Relaxed structures from a DFT study of the etch step (*Si)3SiF + HF(g) + NH3(g) → (*Si)2SiF2 + *SiH + NH3(g) (HF breaking the Si-Si back bond, with NH3 as the proton's relay) on Si(111), with one H on each top Si atom

They can include metastable forms and reference structures, such as a clean host or a free molecule. Learned potentials proposed many of the starting structures, and made any amorphous part.

A slab (F2H21NSi54), relaxed in r2SCAN+rVV10 with the first 27 atoms held:
78
Lattice="11.531 0 0 -5.7655 9.9861 0 0 0 27.5" pbc="T T F"
H 1.922 1.11 6
H 5.765 1.11 6
H 9.609 1.11 6
H 0 4.438 6
H 3.844 4.438 6
H 7.687 4.438 6
H -1.922 7.767 6
H 1.922 7.767 6
H 5.766 7.767 6
Si 1.922 1.11 7.496
Si 5.765 1.11 7.496
Si 9.609 1.11 7.496
Si 0 4.438 7.496
Si 3.844 4.438 7.496
Si 7.687 4.438 7.496
Si -1.922 7.767 7.496
Si 1.922 7.767 7.496
Si 5.766 7.767 7.496
Si 0 0 8.28
Si 3.844 0 8.28
Si 7.687 0 8.28
Si -1.922 3.329 8.28
Si 1.922 3.329 8.28
Si 5.766 3.329 8.28
Si -3.844 6.657 8.28
Si 0 6.657 8.28
Si 3.844 6.657 8.28
Si -1.922 3.328 10.628
Si 1.921 3.326 10.626
Si 5.768 3.326 10.626
Si -3.841 6.659 10.628
Si -0.002 6.659 10.628
Si 3.844 6.668 10.632
Si -1.921 9.984 10.628
Si 1.928 9.982 10.633
Si 5.76 9.982 10.633
Si 0 2.217 11.413
Si 3.845 2.22 11.41
Si 7.689 2.217 11.413
Si -1.921 5.546 11.417
Si 1.925 5.546 11.401
Si 5.764 5.546 11.401
Si -3.844 8.878 11.415
Si 0.002 8.877 11.415
Si 3.845 8.878 11.456
Si -0.005 2.215 13.761
Si 3.845 2.203 13.764
Si 7.694 2.215 13.762
Si -1.921 5.547 13.769
Si 1.912 5.554 13.75
Si 5.778 5.554 13.75
Si -3.843 8.874 13.765
Si 0.001 8.874 13.765
Si 3.845 8.881 13.825
Si 1.916 1.106 14.529
Si 5.775 1.106 14.529
Si 0.002 4.432 14.522
Si 3.845 4.438 14.472
Si 7.688 4.432 14.523
Si -1.921 7.768 14.527
Si 1.912 7.761 14.545
Si 5.777 7.761 14.545
Si 9.611 1.124 14.559
H 1.92 1.106 16.024
H 5.771 1.106 16.024
H 9.611 1.2 16.045
H 0.01 4.438 16.018
H 7.68 4.438 16.019
H 1.849 7.714 16.034
H 5.842 7.715 16.034
H -1.92 7.768 16.023
F 3.845 4.453 16.109
F 3.845 9.004 17.276
H 3.839 5.92 17.516
H 3.849 8.084 17.639
N 3.857 6.645 18.228
H 3.053 6.496 18.827
H 4.684 6.491 18.792

A slab (F2H21NSi54), relaxed in r2SCAN+rVV10 with the first 27 atoms held:
78
Lattice="11.531 0 0 -5.7655 9.9861 0 0 0 27.5" pbc="T T F"
H 1.922 1.11 6
H 5.765 1.11 6
H 9.609 1.11 6
H 0 4.438 6
H 3.844 4.438 6
H 7.687 4.438 6
H -1.922 7.767 6
H 1.922 7.767 6
H 5.766 7.767 6
Si 1.922 1.11 7.496
Si 5.765 1.11 7.496
Si 9.609 1.11 7.496
Si 0 4.438 7.496
Si 3.844 4.438 7.496
Si 7.687 4.438 7.496
Si -1.922 7.767 7.496
Si 1.922 7.767 7.496
Si 5.766 7.767 7.496
Si 0 0 8.28
Si 3.844 0 8.28
Si 7.687 0 8.28
Si -1.922 3.329 8.28
Si 1.922 3.329 8.28
Si 5.766 3.329 8.28
Si -3.844 6.657 8.28
Si 0 6.657 8.28
Si 3.844 6.657 8.28
Si -1.922 3.328 10.628
Si 1.92 3.326 10.626
Si 5.767 3.326 10.626
Si -3.841 6.659 10.628
Si -0.002 6.659 10.628
Si 3.844 6.668 10.632
Si -1.922 9.985 10.628
Si 1.928 9.983 10.633
Si 5.76 9.982 10.634
Si 0 2.217 11.414
Si 3.844 2.22 11.41
Si 7.688 2.217 11.414
Si -1.921 5.546 11.417
Si 1.924 5.547 11.401
Si 5.764 5.547 11.401
Si -3.844 8.878 11.417
Si 0.002 8.878 11.414
Si 3.845 8.878 11.456
Si -0.005 2.215 13.762
Si 3.844 2.204 13.764
Si 7.694 2.216 13.762
Si -1.922 5.548 13.768
Si 1.911 5.555 13.75
Si 5.777 5.555 13.75
Si -3.843 8.874 13.768
Si 0.001 8.875 13.763
Si 3.845 8.882 13.825
Si 1.916 1.107 14.531
Si 5.774 1.107 14.529
Si 0.001 4.433 14.522
Si 3.845 4.439 14.472
Si 7.688 4.433 14.523
Si -1.919 7.768 14.528
Si 1.912 7.763 14.543
Si 5.777 7.761 14.548
Si 9.61 1.125 14.56
H 1.92 1.108 16.026
H 5.77 1.106 16.024
H 9.612 1.201 16.046
H 0.007 4.439 16.018
H 7.68 4.44 16.02
H 1.846 7.719 16.032
H 5.839 7.714 16.037
H -1.912 7.767 16.024
F 3.844 4.455 16.11
F 3.849 9.005 17.276
H 3.825 5.927 17.514
H 3.796 8.085 17.638
N 3.701 6.649 18.218
H 2.795 6.495 18.646
H 4.403 6.497 18.933
